Crystal record: Ti6BSb2 (P-62m)

This crystal was modelled from Ti6BP2 (P-62m; itself a constructed crystal) by replacing P by Sb.

Structure relaxed by r2SCAN in our DFT code. Relaxed separately: the hybrid HSE06 (our DFT code), PBEsol (our DFT code) and the machine-learned potential MACE-MPA-0.

Computing times, on virtual CPUs of a shared AMD EPYC server
Method | k-points | One run
r2SCAN (our DFT code) | 6×6×10 | 78 s on 1 CPU
PBEsol (our DFT code) | 6×6×10 | 55 s on 1 CPU
r2SCAN+rVV10 (our DFT code) | 6×6×10 | 61 s on 1 CPU
OFR2 (VASP) | 6×6×10 | not given
HSE06 (our DFT code) | 6×6×10 | 78 s on 8 CPUs
MACE-MPA-0 | n/a | under 1 s on 1 CPU
One run is the wall time to compute the 9-atom cell from scratch, at fixed geometry with those k-points, plus any analysis of its bands, orbitals and charges, which differs between methods.

HSE06 tends to make a metal's bands too wide and its moments too large, so a GGA is often nearer to measurement. The density of states is a broadened average over interpolated bands, and can be 20% or more from the value at the Fermi level itself.

data_Ti6BSb2
_symmetry_space_group_name_H-M 'P-62m'
_symmetry_Int_Tables_number 189
_cell_length_a 7.001
_cell_length_b 7.001
_cell_length_c 3.532
_cell_angle_alpha 90
_cell_angle_beta 90
_cell_angle_gamma 120
loop_
_atom_site_label
_atom_site_fract_x
_atom_site_fract_y
_atom_site_fract_z
B1 0 0 0
Sb1 0.3333 0.6667 0.5
Ti1 0 0.3756 0
Ti2 0 0.777 0.5

At 0 K, r2SCAN finds no imaginary vibration in a supercell of 144 atoms.

Formation energy (eV/atom): r2SCAN gives −0.611, HSE06 gives −0.640, PBEsol gives −0.599, MACE-MPA-0 gives −0.503
Volume per atom (Å³): r2SCAN gives 16.66, HSE06 gives 16.43, PBEsol gives 16.22, MACE-MPA-0 gives 16.67
Bulk modulus (GPa): HSE06 gives 139, PBEsol gives 136, MACE-MPA-0 gives 144
Density of states at E_F (states/eV per atom): r2SCAN gives 0.41, HSE06 gives 0.22, PBEsol gives 0.48
Shear modulus (GPa): HSE06 gives 90, PBEsol gives 82, MACE-MPA-0 gives 63
Debye temperature from elasticity (K): HSE06 gives 500, PBEsol gives 476, MACE-MPA-0 gives 422
Highest phonon at Γ (cm⁻¹): HSE06 gives 579, PBEsol gives 573, MACE-MPA-0 gives 396

It has no band gap in r2SCAN, and the states at the Fermi level are mainly Ti d. It has none in HSE06 either.